Relaxed crystal structures

Hf3Ge2N2 (P-3m1), relaxed in r2SCAN:
{"group": "P-3m1", "cell": {"a": 3.178, "c": 11.873}, "sites": [["Hf", "1a", 0, 0, 0], ["N", "2d", "1/3", "2/3", 0.1084], ["Hf", "2d", "2/3", "1/3", 0.2219], ["Ge", "2c", 0, 0, 0.3975]]}

Hf2RuGe2 (Cmmm), relaxed in r2SCAN:
{"group": "Cmmm", "cell": {"a": 4.326, "b": 12.522, "c": 3.158}, "sites": [["Ru", "2a", 0, 0, 0], ["Hf", "4j", 0, 0.3825, 0.5], ["Ge", "4i", 0, 0.1939, 0]]}

Hf3Ge2 (Cmmm), relaxed in r2SCAN:
{"group": "Cmmm", "cell": {"a": 3.729, "b": 14.076, "c": 3.68}, "sites": [["Hf", "2a", 0, 0, 0], ["Hf", "4j", 0, 0.3655, 0.5], ["Ge", "4i", 0, 0.19, 0]]}

ScHf2GeSi2 (Cmcm), relaxed in r2SCAN:
{"group": "Cmcm", "cell": {"a": 3.776, "b": 29.75, "c": 3.74}, "sites": [["Sc", "4c", 0, 0.0495, 0.25], ["Hf", "4c", 0, 0.3789, 0.25], ["Hf", "4c", 0, 0.7154, 0.25], ["Si", "4c", 0, 0.1406, 0.25], ["Si", "4c", 0, 0.8061, 0.25], ["Ge", "4c", 0, 0.4712, 0.25]]}

ScHf2PtGeSi (Cmcm), relaxed in r2SCAN:
{"group": "Cmcm", "cell": {"a": 3.882, "b": 30.196, "c": 3.785}, "sites": [["Sc", "4c", 0, 0.0477, 0.25], ["Hf", "4c", 0, 0.3777, 0.25], ["Hf", "4c", 0, 0.7164, 0.25], ["Pt", "4c", 0, 0.1383, 0.25], ["Si", "4c", 0, 0.8061, 0.25], ["Ge", "4c", 0, 0.4709, 0.25]]}

ScHf2IrGeSi (Cmcm), relaxed in r2SCAN:
{"group": "Cmcm", "cell": {"a": 3.78, "b": 30.209, "c": 3.834}, "sites": [["Sc", "4c", 0, 0.0479, 0.25], ["Hf", "4c", 0, 0.3797, 0.25], ["Hf", "4c", 0, 0.7152, 0.25], ["Si", "4c", 0, 0.1391, 0.25], ["Ir", "4c", 0, 0.806, 0.25], ["Ge", "4c", 0, 0.4708, 0.25]]}

ScHf2IrGe2 (Cmcm), relaxed in r2SCAN:
{"group": "Cmcm", "cell": {"a": 3.752, "b": 30.41, "c": 3.903}, "sites": [["Sc", "4c", 0, 0.0462, 0.25], ["Hf", "4c", 0, 0.3794, 0.25], ["Hf", "4c", 0, 0.716, 0.25], ["Ge", "4c", 0, 0.1368, 0.25], ["Ir", "4c", 0, 0.8049, 0.25], ["Ge", "4c", 0, 0.4698, 0.25]]}

ScHf2IrGeAs (Pmmn), relaxed in r2SCAN:
{"group": "Pmmn", "origin": 2, "cell": {"a": 3.75, "b": 3.933, "c": 15.588}, "sites": [["Sc", "2a", 0.25, 0.25, 0.0893], ["Ge", "2a", 0.25, 0.25, 0.2761], ["Hf", "2a", 0.25, 0.25, 0.7477], ["As", "2a", 0.25, 0.25, 0.9161], ["Hf", "2b", 0.25, 0.75, 0.565], ["Ir", "2b", 0.25, 0.75, 0.3925]]}

LuHf2IrGeAs (Pmmn), relaxed in r2SCAN:
{"group": "Pmmn", "origin": 2, "cell": {"a": 3.801, "b": 3.994, "c": 15.659}, "sites": [["Lu", "2a", 0.25, 0.25, 0.0916], ["Ge", "2a", 0.25, 0.25, 0.2806], ["Hf", "2a", 0.25, 0.25, 0.742], ["As", "2a", 0.25, 0.25, 0.9119], ["Hf", "2b", 0.25, 0.75, 0.564], ["Ir", "2b", 0.25, 0.75, 0.3937]]}

LuHf2IrGeAs (Pmmn), relaxed in r2SCAN:
{"group": "Pmmn", "origin": 2, "cell": {"a": 3.791, "b": 3.995, "c": 31.371}, "sites": [["As", "2a", 0.25, 0.25, 0.0459], ["Lu", "2a", 0.25, 0.25, 0.1359], ["Ge", "2a", 0.25, 0.25, 0.2308], ["Hf", "2a", 0.25, 0.25, 0.4641], ["Ge", "2a", 0.25, 0.25, 0.5516], ["Hf", "2a", 0.25, 0.25, 0.7794], ["As", "2a", 0.25, 0.25, 0.8644], ["Lu", "2a", 0.25, 0.25, 0.9554], ["Hf", "2b", 0.25, 0.75, 0.3734], ["Hf", "2b", 0.25, 0.75, 0.6908], ["Ir", "2b", 0.25, 0.75, 0.2876], ["Ir", "2b", 0.25, 0.75, 0.6064]]}

LuHf2IrGeAs (Pmmn), relaxed in r2SCAN:
{"group": "Pmmn", "origin": 2, "cell": {"a": 3.76, "b": 3.971, "c": 15.828}, "sites": [["Lu", "2a", 0.25, 0.25, 0.0996], ["Ir", "2a", 0.25, 0.25, 0.2884], ["Hf", "2a", 0.25, 0.25, 0.7479], ["As", "2a", 0.25, 0.25, 0.9167], ["Hf", "2b", 0.25, 0.75, 0.5707], ["Ge", "2b", 0.25, 0.75, 0.3972]]}
